Relaxed point defects in Y2Te2Se (R-3m)

Each is one defect in a periodic cell, named by the atoms that it adds and removes. Nearby atoms may have rearranged, and its site needn't be the most stable one. Unless it was free, the lattice is the bulk crystal's, which may come from another functional.

One Se vacancy (Se9Te20Y20, charge +2), relaxed in r2SCAN+rVV10:
49
Lattice="10.6189 -3.6785 0 -4.2476 2.4523 -10.2126 0 14.714 0" pbc="T T T"
Se 0 9.812 -10.211
Se 4.228 9.775 -10.211
Se 2.116 13.485 -10.203
Y 2.172 1.237 -8.413
Y 6.397 1.477 -8.363
Y 0.013 4.89 -8.409
Y 4.227 4.957 -8.39
Y 2.102 8.517 -8.396
Y -2.093 8.632 -8.402
Y 6.359 8.555 -8.406
Y -0.024 12.211 -8.396
Y 4.045 12.121 -8.339
Y -1.898 15.805 -8.331
Te 4.348 -0.049 -6.894
Te -2.188 3.623 -6.874
Te 6.383 11.09 -6.873
Te 2.127 3.661 -6.737
Te 6.385 3.791 -6.68
Te -0.023 7.314 -6.741
Te 4.242 7.372 -6.71
Te 2.039 10.943 -6.658
Te -2.138 11.049 -6.704
Te 0.125 14.638 -6.658
Te 6.249 -1.154 -3.559
Te 4.333 2.541 -3.56
Te 8.51 2.432 -3.512
Te 2.129 6.112 -3.507
Te 6.394 6.172 -3.479
Te -0.014 9.697 -3.536
Te 4.247 9.825 -3.481
Te -0.01 2.394 -3.341
Te 8.561 9.861 -3.343
Te 2.026 13.532 -3.321
Y 8.27 -2.323 -1.884
Y 2.329 1.363 -1.876
Y -0.024 12.009 -1.852
Y 6.395 1.272 -1.82
Y 0.013 4.929 -1.81
Y 8.463 4.852 -1.816
Y 4.27 4.967 -1.823
Y 2.146 8.528 -1.83
Y 6.36 8.596 -1.809
Y 4.202 12.247 -1.802
Se 4.26 -0.002 -0.014
Se 8.494 0.021 -0.002
Se 2.145 3.71 -0.006
Se 6.372 3.673 -0.006
Se 0 7.357 -0.002
Se 2.127 11.012 -0.002

One Se vacancy (Se9Te20Y20, charge +1, atomic moments summing to 0.4 μB), relaxed in r2SCAN+rVV10:
49
Lattice="10.6189 -3.6785 0 -4.2476 2.4523 -10.2126 0 14.714 0" pbc="T T T"
Se 2.117 13.486 -10.21
Y 2.153 1.23 -8.411
Y 6.391 1.348 -8.41
Y 0.003 4.889 -8.405
Y 4.238 4.93 -8.403
Y 2.116 8.545 -8.404
Y -2.103 8.608 -8.408
Y 6.366 8.568 -8.407
Y -0.007 12.229 -8.405
Y 4.15 12.188 -8.389
Y -2.006 15.866 -8.386
Te 4.309 -0.026 -6.831
Te -2.159 3.637 -6.813
Te 6.38 11.058 -6.814
Te 2.13 3.664 -6.744
Te 6.381 3.715 -6.729
Te -0.01 7.329 -6.747
Te 4.247 7.357 -6.73
Te -2.131 11.04 -6.726
Te 2.099 10.987 -6.706
Te 0.052 14.671 -6.708
Te 6.32 -1.186 -3.507
Te 8.502 2.445 -3.491
Te 4.272 2.497 -3.511
Te 2.127 6.127 -3.489
Te 6.383 6.156 -3.47
Te -0.01 9.771 -3.489
Te 4.243 9.819 -3.471
Te -0.009 2.426 -3.404
Te 8.533 9.847 -3.404
Te 2.065 13.51 -3.385
Y 8.378 -2.382 -1.83
Y 2.222 1.296 -1.828
Y 6.378 1.256 -1.812
Y 0.006 4.917 -1.811
Y 4.256 4.94 -1.814
Y 8.475 4.877 -1.808
Y 2.133 8.554 -1.815
Y 6.37 8.596 -1.811
Y -0.018 12.137 -1.807
Y 4.22 12.254 -1.805
Se 4.256 -0.002 -0.007
Se 8.492 0.008 -0.003
Se 2.139 3.699 -0.005
Se 6.373 3.674 -0.003
Se 8.481 7.334 0.001
Se 0 7.355 -0.002
Se 4.247 7.359 -0.001
Se 2.129 11.024 -0.001

One Te vacancy (Se10Te19Y20, charge +2), relaxed in r2SCAN+rVV10:
49
Lattice="10.6189 -3.6785 0 -4.2476 2.4523 -10.2126 0 14.714 0" pbc="T T T"
Se -2.163 13.468 -10.209
Se -4.193 17.133 -10.205
Y 2.149 1.218 -8.399
Y 6.415 1.233 -8.395
Y 0.003 4.924 -8.389
Y 4.267 4.91 -8.395
Y 6.345 8.545 -8.393
Y -2.115 8.581 -8.434
Y 2.127 8.611 -8.41
Y 0.004 12.231 -8.386
Y 4.268 12.237 -8.386
Y -2.102 15.915 -8.345
Te 2.132 3.669 -6.762
Te 6.383 3.669 -6.761
Te 0.009 7.367 -6.761
Te -2.123 11.016 -6.755
Te 4.289 -0.016 -6.749
Te -2.099 3.669 -6.735
Te 4.222 7.341 -6.739
Te 2.141 11.042 -6.739
Te 6.379 11.004 -6.732
Te 0.033 14.685 -6.737
Te -0.043 2.425 -3.465
Te 4.308 2.43 -3.497
Te 8.443 2.419 -3.487
Te 2.092 6.118 -3.523
Te 6.365 6.174 -3.501
Te -0.001 9.807 -3.526
Te 4.249 9.887 -3.475
Te 8.477 9.906 -3.489
Te 2.202 13.469 -3.469
Y 8.498 4.942 -1.852
Y 4.225 4.953 -1.853
Y -0.025 12.229 -1.866
Y 2.188 1.228 -1.829
Y -0.014 4.895 -1.819
Y 2.098 8.539 -1.849
Y 6.362 8.602 -1.821
Y 6.381 1.479 -1.662
Y 8.724 -2.576 -1.633
Y 4.044 12.133 -1.639
Se 4.313 -0.033 -0.079
Se 8.443 -0.031 -0.085
Se 6.386 11.098 -0.076
Se 2.137 3.672 -0.029
Se 6.371 3.721 -0.003
Se -0.006 7.359 -0.03
Se 4.249 7.365 -0.031
Se 8.506 7.364 -0.03

One Y vacancy (Se10Te20Y19, charge -3), relaxed in r2SCAN+rVV10:
49
Lattice="10.6189 -3.6785 0 -4.2476 2.4523 -10.2126 0 14.714 0" pbc="T T T"
Se 6.366 13.481 -10.206
Y 6.289 1.192 -8.387
Y 0.054 4.82 -8.388
Y 4.197 4.822 -8.404
Y -2.119 8.561 -8.448
Y 2.127 8.588 -8.424
Y 6.369 8.581 -8.423
Y 0.039 12.342 -8.391
Y 4.234 12.357 -8.38
Y -2.022 15.921 -8.363
Te 2.143 3.573 -6.868
Te 4.184 0.035 -6.822
Te 6.398 3.677 -6.764
Te 0.003 7.348 -6.784
Te 4.247 7.34 -6.787
Te -2.124 11.007 -6.796
Te 2.126 11.006 -6.752
Te 6.373 11.012 -6.782
Te 0.099 14.736 -6.839
Te -2.131 3.683 -6.747
Te -0.036 2.434 -3.459
Te 4.275 2.441 -3.451
Te 2.13 6.147 -3.483
Te 6.372 6.14 -3.466
Te -0.008 9.829 -3.457
Te 6.356 -1.21 -3.408
Te 8.449 2.455 -3.443
Te 4.234 9.865 -3.438
Te 8.513 9.858 -3.448
Te 2.146 13.47 -3.437
Y 2.123 1.226 -1.797
Y -0.014 4.881 -1.811
Y 4.234 4.894 -1.811
Y 8.486 4.904 -1.796
Y 2.122 8.583 -1.803
Y 6.373 8.615 -1.804
Y -0.002 12.287 -1.787
Y 8.469 -2.429 -1.694
Y 6.362 1.19 -1.684
Y 4.276 12.292 -1.676
Se 4.126 0.071 -0.054
Se 8.612 0.063 -0.064
Se 6.374 10.91 -0.051
Se 2.133 3.692 -0.019
Se 6.377 3.701 -0.012
Se 4.248 7.345 -0.022
Se 8.5 7.343 -0.012
Se 0.015 7.372 -0.027
Se 2.11 11.03 -0.004

One Y vacancy (Se10Te20Y19, charge -2, atomic moments summing to 0.6 μB), relaxed in r2SCAN+rVV10:
49
Lattice="10.6189 -3.6785 0 -4.2476 2.4523 -10.2126 0 14.714 0" pbc="T T T"
Se 6.349 -1.221 -10.203
Se 2.131 6.133 -10.203
Se 4.248 9.805 -10.202
Se -2.145 13.484 -10.203
Y 6.333 1.252 -8.445
Y 0.056 4.777 -8.397
Y 4.251 4.831 -8.426
Y -2.096 8.567 -8.434
Y 2.127 8.579 -8.414
Y 6.372 8.593 -8.396
Y 0.032 12.336 -8.394
Y 4.185 12.356 -8.414
Y -2.032 15.921 -8.373
Te 2.205 3.422 -6.872
Te 4.096 0.167 -6.812
Te 6.413 3.677 -6.755
Te 0.021 7.291 -6.776
Te 4.244 7.312 -6.775
Te -2.117 11.011 -6.776
Te 6.332 11.069 -6.776
Te 0.091 14.734 -6.831
Te -2.164 3.69 -6.745
Te 2.128 11.013 -6.745
Te -0.026 2.439 -3.471
Te 2.144 6.149 -3.482
Te 6.38 6.137 -3.46
Te 8.508 9.847 -3.463
Te 6.341 -1.208 -3.427
Te 4.27 2.451 -3.446
Te 8.453 2.459 -3.446
Te -0.008 9.826 -3.447
Te 4.235 9.862 -3.431
Te 2.132 13.466 -3.436
Y 2.121 1.222 -1.803
Y -0.008 4.887 -1.831
Y 4.246 4.9 -1.806
Y 8.49 4.903 -1.79
Y 2.124 8.584 -1.795
Y 6.375 8.614 -1.804
Y -0.013 12.286 -1.785
Y 8.47 -2.432 -1.734
Y 6.361 1.194 -1.706
Y 4.266 12.292 -1.687
Se 8.619 0.059 -0.072
Se 4.131 0.065 -0.05
Se 2.144 3.684 -0.008
Se 4.25 7.34 -0.007
Se 0.02 7.372 -0.008
Se 6.381 10.927 -0.05

One interstitial Se atom (Se11Te20Y20, charge -2), loosely relaxed in r2SCAN+rVV10:
51
Lattice="10.6189 -3.6785 0 -4.2476 2.4523 -10.2126 0 14.714 0" pbc="T T T"
Se 6.388 -1.142 -10.158
Se 4.222 2.455 -10.182
Se 1.619 5.82 -10.153
Se 4.261 7.353 -10.16
Se -3.714 9.507 -10.175
Se 0.109 9.811 -10.204
Se 4.253 10.397 -10.204
Se -2.139 13.461 -10.192
Se 2.09 13.582 -10.162
Se -0.075 2.375 -10.141
Se -2.157 6.053 -10.132
Y 4.261 5.053 -8.532
Y 2.263 8.515 -8.547
Y 6.272 8.488 -8.549
Y 2.112 1.252 -8.373
Y 6.353 1.256 -8.351
Y 0.013 12.239 -8.389
Y -2.153 15.877 -8.371
Y -1.994 8.527 -8.27
Y 4.264 12.363 -8.284
Y -0.089 4.819 -8.246
Te 2.194 3.694 -6.751
Te 6.358 10.926 -6.764
Te 2.137 10.978 -6.786
Te -2.141 11.061 -6.761
Te 4.218 0.099 -6.653
Te -2.251 3.565 -6.657
Te 6.347 3.717 -6.748
Te 0.169 7.316 -6.696
Te 0.004 14.688 -6.717
Te 4.263 7.364 -6.62
Te 8.47 2.176 -3.486
Te 4.204 2.445 -3.463
Te 2.111 6.094 -3.465
Te 6.153 6.276 -3.486
Te 8.502 9.895 -3.483
Te 0.263 9.989 -3.505
Te 6.321 -1.249 -3.411
Te 0.005 2.428 -3.417
Te 4.266 9.863 -3.425
Te 2.144 13.547 -3.412
Y 8.528 4.918 -2.619
Y 2.203 8.514 -1.762
Y 6.407 8.682 -1.752
Y -0.033 12.38 -1.756
Y 8.471 -2.413 -1.749
Y 2.107 1.236 -1.718
Y 6.264 1.202 -1.733
Y 4.205 4.837 -1.738
Y 0.064 4.874 -1.726
Y 4.21 12.26 -1.723

One interstitial Te atom (Se10Te21Y20, charge -2), relaxed in r2SCAN+rVV10:
51
Lattice="10.6189 -3.6785 0 -4.2476 2.4523 -10.2126 0 14.714 0" pbc="T T T"
Se -3.726 9.575 -10.177
Se 0.134 9.817 -10.202
Se -2.135 13.432 -10.168
Se 6.378 -1.149 -10.092
Se 4.254 2.511 -10.094
Se 4.26 10.328 -10.138
Se 2.121 13.568 -10.1
Se -0.092 2.404 -9.997
Se -2.186 6.051 -10.041
Se 1.349 5.791 -9.786
Y 6.13 8.415 -8.765
Y 2.268 8.464 -8.618
Y 4.145 5.092 -8.527
Y -1.972 8.489 -8.416
Y 0.062 12.219 -8.365
Y 6.349 1.212 -8.294
Y 2.09 1.26 -8.313
Y -2.181 15.808 -8.326
Y 4.268 12.316 -8.202
Y -0.197 4.686 -7.88
Te 6.345 10.768 -6.784
Te -2.186 11.014 -6.802
Te 6.369 3.754 -6.727
Te 4.259 7.377 -6.667
Te 2.115 10.92 -6.746
Te -0.007 14.639 -6.669
Te 4.197 0.097 -6.592
Te 2.232 3.649 -6.596
Te 0.118 7.38 -6.58
Te -2.445 3.413 -6.494
Y 8.525 4.937 -4.683
Te 8.599 2.198 -3.548
Te 6.216 6.361 -3.517
Te 4.297 2.468 -3.351
Te 2.209 6.072 -3.414
Te 4.299 9.947 -3.394
Te 0.191 9.977 -3.389
Te 8.531 9.964 -3.439
Te 0.058 2.424 -3.334
Te 2.175 13.585 -3.339
Te 6.353 -1.088 -3.219
Y 2.221 8.543 -1.793
Y 6.44 8.708 -1.751
Y 8.502 -2.372 -1.67
Y 0.108 4.91 -1.704
Y 4.384 4.904 -1.713
Y -0.028 12.388 -1.726
Y 2.172 1.259 -1.61
Y 6.486 1.462 -1.626
Y 4.233 12.314 -1.637
Te 8.274 4.714 -0.52

One interstitial Y atom (Se10Te20Y21, charge +3), loosely relaxed in r2SCAN+rVV10:
51
Lattice="10.6189 -3.6785 0 -4.2476 2.4523 -10.2126 0 14.714 0" pbc="T T T"
Se -0.048 9.82 -10.186
Se 2.12 13.536 -10.199
Y 6.393 8.57 -8.69
Y -2.026 15.995 -8.464
Y 6.38 1.186 -8.386
Y 2.149 1.259 -8.359
Y 4.256 4.808 -8.445
Y 0.022 4.903 -8.391
Y -2.153 8.456 -8.422
Y 2.044 8.605 -8.429
Y 0.051 12.332 -8.403
Y 4.206 12.317 -8.422
Te 4.252 7.341 -6.858
Te 6.403 11.026 -6.866
Te -2.119 10.997 -6.839
Te 4.254 -0.025 -6.712
Te -2.103 3.65 -6.74
Te 6.359 3.647 -6.723
Te 2.15 3.704 -6.716
Te -0.003 7.356 -6.726
Te 2.122 11.03 -6.749
Te 0.002 14.726 -6.721
Y 6.374 8.581 -5.111
Te 6.389 -1.194 -3.499
Te -0.023 2.428 -3.502
Te 4.23 2.481 -3.478
Te 8.492 2.474 -3.507
Te 2.129 6.115 -3.499
Te 0.008 9.815 -3.472
Te 2.13 13.488 -3.494
Te 6.344 6.139 -3.355
Te 4.246 9.845 -3.383
Te 8.493 9.822 -3.362
Y -0.021 4.872 -1.86
Y 8.49 -2.358 -1.774
Y 2.106 1.226 -1.829
Y 6.366 1.264 -1.833
Y 4.155 4.848 -1.755
Y 8.541 4.848 -1.798
Y 2.078 8.511 -1.818
Y 0.083 12.239 -1.791
Y 4.281 12.387 -1.799
Y 6.353 8.596 -1.53
Se 4.276 0.028 -0.004
Se 8.497 -0.001 -0.003
Se 2.099 3.648 -0.003
Se 6.385 3.7 -0.004
Se 0.008 7.308 -0.02
Se 8.497 7.356 -0.004
Se 2.176 11.024 -0.035
Se 10.611 11.014 -0.003

One interstitial Y atom (Se10Te20Y21, charge +2, atomic moments summing to 0.6 μB), loosely relaxed in r2SCAN+rVV10:
51
Lattice="10.6189 -3.6785 0 -4.2476 2.4523 -10.2126 0 14.714 0" pbc="T T T"
Se -0.049 9.815 -10.186
Se 2.125 13.534 -10.201
Y 6.388 8.575 -8.638
Y -2.034 15.977 -8.462
Y 2.147 1.243 -8.38
Y 6.384 1.186 -8.393
Y 4.263 4.816 -8.448
Y 0.029 4.901 -8.4
Y -2.145 8.473 -8.438
Y 2.059 8.621 -8.439
Y 0.065 12.311 -8.425
Y 4.202 12.291 -8.441
Te 4.231 7.329 -6.845
Te -2.098 10.995 -6.84
Te 6.4 11.053 -6.841
Te 4.257 -0.027 -6.732
Te 6.366 3.648 -6.732
Te -2.099 3.655 -6.748
Te 2.15 3.686 -6.729
Te 0.001 7.352 -6.745
Te 2.132 11.031 -6.734
Te 0.002 14.714 -6.731
Y 6.373 8.582 -5.11
Te 6.383 -1.195 -3.492
Te -0.022 2.447 -3.491
Te 4.226 2.476 -3.468
Te 8.489 2.477 -3.487
Te 2.127 6.129 -3.49
Te -0.004 9.812 -3.486
Te 2.129 13.49 -3.477
Te 6.346 6.112 -3.378
Te 4.225 9.848 -3.38
Te 8.515 9.835 -3.374
Y 8.484 -2.365 -1.772
Y 2.098 1.228 -1.82
Y 6.364 1.265 -1.826
Y -0.019 4.887 -1.84
Y 4.162 4.868 -1.757
Y 8.546 4.874 -1.778
Y 2.063 8.532 -1.796
Y 0.069 12.222 -1.782
Y 4.275 12.371 -1.783
Y 6.358 8.59 -1.581
Se 4.273 0.03 -0.003
Se 8.498 0 -0.003
Se 2.102 3.647 -0.005
Se 6.383 3.704 -0.003
Se 0.004 7.309 -0.018
Se 8.498 7.357 -0.003
Se 2.177 11.029 -0.035
Se 10.612 11.009 -0.004

Te in place of one Y atom (Se10Te21Y19, charge +1), relaxed in r2SCAN+rVV10:
50
Lattice="10.6189 -3.6785 0 -4.2476 2.4523 -10.2126 0 14.714 0" pbc="T T T"
Se -2.122 13.494 -10.21
Y 6.367 1.304 -8.505
Y -0.066 4.888 -8.493
Y 4.323 4.897 -8.502
Y 0.06 12.207 -8.498
Y 4.212 12.207 -8.487
Y -2.16 16.008 -8.5
Y 2.143 8.533 -8.421
Y -2.086 8.597 -8.409
Y 6.4 8.586 -8.414
Te 2.124 1.219 -7.846
Te -2.186 3.694 -6.776
Te 6.384 3.679 -6.762
Te 0.02 7.283 -6.757
Te 4.267 7.291 -6.762
Te 2.139 11.004 -6.764
Te -2.06 11.074 -6.755
Te 6.381 11.07 -6.772
Te 4.284 -0.03 -6.608
Te 2.124 3.716 -6.627
Te -0.053 14.673 -6.631
Te 6.348 -1.207 -3.469
Te -0.047 2.466 -3.479
Te 4.261 2.458 -3.472
Te 8.459 2.459 -3.479
Te 6.385 6.132 -3.497
Te 2.146 6.159 -3.506
Te 0.001 9.815 -3.487
Te 8.497 9.835 -3.483
Te 4.248 9.851 -3.47
Te 2.13 13.473 -3.463
Y 2.107 1.235 -1.851
Y -0.001 4.93 -1.859
Y 8.458 -2.437 -1.786
Y 6.362 1.215 -1.771
Y 4.26 4.915 -1.844
Y 8.496 4.905 -1.831
Y 2.13 8.598 -1.835
Y 6.369 8.583 -1.845
Y -0.009 12.256 -1.833
Y 4.257 12.277 -1.761
Se 10.588 -3.665 -0.018
Se 4.145 0.059 -0.026
Se 8.584 0.056 -0.04
Se 2.126 3.703 -0.025
Se 6.373 3.665 -0.004
Se 4.254 7.335 -0.015
Se 8.507 7.335 -0.004
Se 0.032 7.373 -0.011
Se 6.386 10.935 -0.021

Te in place of one Y atom (Se10Te21Y19, charge -1), relaxed in r2SCAN+rVV10:
50
Lattice="10.6189 -3.6785 0 -4.2476 2.4523 -10.2126 0 14.714 0" pbc="T T T"
Y 6.364 1.248 -8.49
Y -0.003 4.882 -8.499
Y 4.288 4.893 -8.498
Y -2.126 8.566 -8.485
Y 2.14 8.562 -8.455
Y 6.403 8.589 -8.467
Y 0.032 12.221 -8.505
Y 4.203 12.242 -8.517
Y -2.115 15.967 -8.482
Te 2.122 1.249 -7.086
Te -2.103 3.69 -6.799
Te 6.377 3.663 -6.788
Te -0.009 7.354 -6.817
Te 4.291 7.364 -6.807
Te -2.112 10.994 -6.811
Te 2.125 11.006 -6.794
Te 6.355 11.053 -6.825
Te -0.315 14.481 -6.651
Te 4.54 -0.206 -6.625
Te 2.157 4.091 -6.618
Te -0.034 2.441 -3.487
Te 4.28 2.451 -3.487
Te 8.457 2.452 -3.483
Te 6.369 6.146 -3.511
Te 2.122 6.176 -3.474
Te -0.011 9.823 -3.511
Te 8.481 9.839 -3.454
Te 4.235 9.865 -3.482
Te 2.149 13.465 -3.487
Te 6.382 -1.222 -3.433
Y 2.132 1.22 -1.86
Y 4.247 4.908 -1.856
Y 8.485 4.908 -1.854
Y -0.019 4.895 -1.849
Y 2.119 8.618 -1.841
Y 6.35 8.605 -1.84
Y 0.001 12.271 -1.845
Y 8.476 -2.433 -1.739
Y 6.371 1.194 -1.742
Y 4.277 12.29 -1.737
Se 8.589 0.049 -0.052
Se 4.152 0.06 -0.056
Se 4.241 7.333 -0.052
Se 0.015 7.38 -0.051
Se 2.13 3.685 -0.05
Se 6.384 3.687 -0.046
Se 8.504 7.334 -0.046
Se 6.368 10.94 -0.047
Se 2.116 11.045 -0.043
Se -0.005 14.713 -0.036

Te in place of one Y atom (Se10Te21Y19, charge -3), loosely relaxed in r2SCAN+rVV10:
50
Lattice="10.6189 -3.6785 0 -4.2476 2.4523 -10.2126 0 14.714 0" pbc="T T T"
Se -4.218 17.114 -10.143
Y 0.03 4.868 -8.465
Y -2.174 8.555 -8.498
Y 2.084 8.622 -8.467
Y 6.324 8.57 -8.493
Y 4.169 4.89 -8.443
Y -0.063 12.294 -8.421
Y 4.177 12.406 -8.351
Y -2.036 15.92 -8.364
Y 6.231 1.167 -8.349
Te 3.287 0.624 -8.142
Te -2.044 3.7 -6.772
Te 6.332 3.678 -6.794
Te 2.091 3.786 -6.792
Te -0.042 7.387 -6.832
Te 4.206 7.393 -6.82
Te 6.367 10.949 -6.826
Te -2.21 10.973 -6.816
Te 2.069 11.034 -6.771
Te -0.07 14.623 -6.747
Te 4.813 -0.379 -6.121
Te 2.151 6.192 -3.564
Te 4.211 2.447 -3.464
Te 8.422 2.502 -3.527
Te 6.324 6.098 -3.541
Te -0.053 9.877 -3.496
Te 4.179 9.884 -3.523
Te -0.112 2.374 -3.369
Te 8.476 9.942 -3.377
Te 2.091 13.475 -3.42
Te 6.423 -1.263 -3.298
Y 0.003 4.937 -1.933
Y 2.083 8.613 -1.863
Y 6.31 8.57 -1.913
Y 2.104 1.22 -1.763
Y 4.195 4.91 -1.838
Y 8.456 4.926 -1.85
Y -0.061 12.299 -1.771
Y 6.358 1.249 -1.725
Y 4.22 12.26 -1.688
Y 8.435 -2.424 -1.43
Se 8.648 0.295 -0.205
Se 6.187 10.75 -0.153
Se 4.158 0.055 -0.051
Se 6.355 3.747 -0.063
Se 4.187 7.332 -0.067
Se -0.012 7.396 -0.092
Se 2.088 3.697 -0.046
Se 8.44 7.371 -0.034
Se 2.068 11.027 -0.031

Te in place of one Y atom (Se10Te21Y19, charge -2, atomic moments summing to 0.6 μB), loosely relaxed in r2SCAN+rVV10:
50
Lattice="10.6189 -3.6785 0 -4.2476 2.4523 -10.2126 0 14.714 0" pbc="T T T"
Se 6.337 13.487 -10.153
Y 0.002 4.881 -8.468
Y -2.168 8.561 -8.478
Y 2.097 8.608 -8.451
Y 6.338 8.575 -8.492
Y -0.011 12.252 -8.472
Y 6.181 1.207 -8.351
Y 4.175 4.9 -8.448
Y -2.056 15.962 -8.419
Y 4.164 12.427 -8.336
Te 3.076 0.635 -7.921
Te -2.107 3.71 -6.784
Te 6.328 3.687 -6.775
Te 2.072 3.829 -6.793
Te -0.042 7.388 -6.818
Te 4.228 7.392 -6.813
Te -2.157 11.014 -6.819
Te 2.083 11.037 -6.755
Te 6.415 10.978 -6.828
Te 0.048 14.679 -6.789
Te 4.789 -0.361 -6.086
Te 8.422 2.472 -3.496
Te 6.326 6.092 -3.535
Te 2.135 6.163 -3.544
Te -0.052 9.856 -3.493
Te 4.182 9.868 -3.525
Te 8.492 9.878 -3.458
Te -0.067 2.402 -3.441
Te 4.226 2.444 -3.45
Te 2.095 13.478 -3.423
Te 6.399 -1.251 -3.332
Y -0.006 4.918 -1.894
Y 2.086 8.596 -1.864
Y 6.323 8.564 -1.913
Y 2.103 1.232 -1.776
Y 4.2 4.91 -1.833
Y 8.453 4.918 -1.84
Y -0.056 12.278 -1.786
Y 6.36 1.235 -1.708
Y 4.226 12.247 -1.705
Y 8.477 -2.457 -1.621
Se 6.253 10.778 -0.171
Se 8.632 0.18 -0.147
Se 4.199 7.334 -0.061
Se -0.014 7.384 -0.07
Se 4.143 0.051 -0.048
Se 2.067 3.695 -0.029
Se 6.348 3.735 -0.05
Se 8.45 7.369 -0.033
Se 2.084 11.035 -0.029

Y in place of one Se atom (Se9Te20Y21, charge +1, atomic moments summing to 1.4 μB), relaxed in r2SCAN+rVV10:
50
Lattice="10.6189 -3.6785 0 -4.2476 2.4523 -10.2126 0 14.714 0" pbc="T T T"
Se 4.137 9.61 -10.208
Se 0.016 9.819 -10.198
Se -2.074 13.332 -10.199
Se 1.98 13.486 -10.204
Y 6.431 1.682 -8.524
Y 3.93 11.965 -8.48
Y 2.169 1.26 -8.397
Y 0.044 4.898 -8.421
Y 4.216 4.964 -8.396
Y 2.082 8.489 -8.391
Y 6.364 8.522 -8.397
Y -2.076 8.666 -8.373
Y -0.008 12.193 -8.36
Y -1.763 15.679 -8.429
Te 4.51 -0.141 -7.25
Te -2.292 3.552 -7.161
Te 6.389 11.165 -7.051
Te 2.131 3.679 -6.706
Te 6.378 3.874 -6.66
Te -0.038 7.294 -6.708
Te 4.236 7.37 -6.697
Te -2.148 11.07 -6.657
Te 2.004 10.879 -6.623
Te 0.216 14.609 -6.612
Te 6.149 -1.122 -3.605
Te 8.523 2.415 -3.56
Te 4.376 2.612 -3.596
Te -0.005 9.614 -3.556
Te 2.135 6.117 -3.518
Te 6.411 6.193 -3.51
Te 4.241 9.809 -3.509
Te -0.016 2.304 -3.135
Te 8.66 9.934 -3.064
Te 1.865 13.628 -2.976
Y 6.384 1.293 -1.856
Y 8.118 -2.2 -1.785
Y 8.449 4.821 -1.845
Y 0.008 4.964 -1.817
Y 4.291 4.998 -1.825
Y 2.155 8.523 -1.819
Y 6.328 8.589 -1.794
Y 4.198 12.226 -1.816
Y 2.46 1.516 -1.736
Y -0.059 11.811 -1.695
Y 0.001 0.009 -0.014
Se 4.391 -0.004 -0.01
Se 8.443 0.154 -0.016
Se 6.357 3.667 -0.018
Se 2.238 3.874 -0.009
Se 0 7.356 -0.002

Y in place of one Se atom (Se9Te20Y21, charge +3), loosely relaxed in r2SCAN+rVV10:
50
Lattice="10.6189 -3.6785 0 -4.2476 2.4523 -10.2126 0 14.714 0" pbc="T T T"
Se 2.154 6.139 -10.16
Se 4.26 9.718 -10.204
Se -4.23 9.775 -10.168
Se 0.035 9.828 -10.154
Y 6.379 1.217 -8.421
Y 2.089 1.259 -8.379
Y -2.076 8.585 -8.367
Y 4.261 12.247 -8.417
Y -2.147 15.925 -8.39
Y -0.012 4.87 -8.349
Y 4.249 4.907 -8.338
Y 6.361 8.548 -8.321
Y 2.167 8.557 -8.326
Y -0.009 12.257 -8.344
Te 4.229 0.003 -6.806
Te 6.414 3.636 -6.767
Te -2.165 3.643 -6.729
Te 2.122 3.664 -6.689
Te 0.02 7.316 -6.729
Te -2.104 11.014 -6.686
Te 6.356 11.035 -6.719
Te 2.157 11.056 -6.729
Te -0.038 14.727 -6.721
Te 4.259 7.321 -6.65
Te 4.645 2.788 -3.683
Te 5.915 -0.976 -3.595
Te 0.023 9.43 -3.621
Te 8.583 2.342 -3.478
Te 2.163 6.044 -3.448
Te 6.49 6.254 -3.449
Te 4.243 9.846 -3.424
Te 1.937 13.505 -3.363
Te -0.015 2.372 -3.331
Te 8.545 9.884 -3.306
Y 2.722 1.552 -2.088
Y 7.89 -2.131 -1.995
Y -0.069 11.63 -1.924
Y 8.465 4.777 -1.774
Y 2.18 8.453 -1.76
Y 6.449 1.36 -1.728
Y 0.056 4.924 -1.693
Y 4.363 5.043 -1.743
Y 6.321 8.6 -1.699
Y 4.096 12.226 -1.698
Y 0.005 14.767 -1.556
Se 8.447 -0.025 -0.017
Se 4.208 0.07 -0.029
Se 2.227 3.649 -0.047
Se 2.044 10.981 0
Se 6.298 11.118 -0.017

Y in place of one Se atom (Se9Te20Y21, charge -1, atomic moments summing to 1.3 μB), loosely relaxed in r2SCAN+rVV10:
50
Lattice="10.6189 -3.6785 0 -4.2476 2.4523 -10.2126 0 14.714 0" pbc="T T T"
Se 2.144 6.136 -10.185
Se 4.219 9.658 -10.19
Se -4.234 9.782 -10.182
Se 0.044 9.828 -10.181
Se -2.151 13.345 -10.184
Se 1.985 13.549 -10.207
Y 6.378 1.136 -8.619
Y 4.284 12.263 -8.537
Y -2.149 15.93 -8.515
Y 2.103 1.242 -8.402
Y -0.004 4.889 -8.388
Y 4.258 4.883 -8.384
Y 6.376 8.539 -8.358
Y -2.086 8.576 -8.4
Y 2.164 8.562 -8.383
Y -0.01 12.279 -8.393
Te 4.274 -0.003 -6.849
Te -2.161 3.647 -6.813
Te 6.413 3.576 -6.847
Te 2.169 11.045 -6.802
Te 6.368 11.028 -6.791
Te -0.03 14.735 -6.754
Te 2.124 3.675 -6.714
Te 0.025 7.335 -6.732
Te 4.254 7.308 -6.693
Te -2.101 11.008 -6.702
Te 6.009 -1.046 -3.563
Te 4.495 2.704 -3.618
Te 0.023 9.528 -3.567
Te 8.558 2.418 -3.487
Te 6.447 6.218 -3.453
Te 2.128 6.104 -3.437
Te 4.253 9.844 -3.414
Te 8.567 9.903 -3.29
Te 1.946 13.558 -3.313
Te -0.03 2.334 -3.202
Y 2.569 1.494 -1.872
Y 8.003 -2.195 -1.845
Y 6.407 1.324 -1.774
Y 8.482 4.844 -1.764
Y 4.32 5.015 -1.771
Y -0.034 11.76 -1.783
Y 0.007 4.918 -1.726
Y 2.172 8.526 -1.748
Y 6.393 8.617 -1.719
Y 4.103 12.271 -1.703
Y -0.005 14.642 -1.175
Se 4.328 0.054 -0.002
Se 8.422 0.081 -0.001
Se 2.25 3.768 -0.016
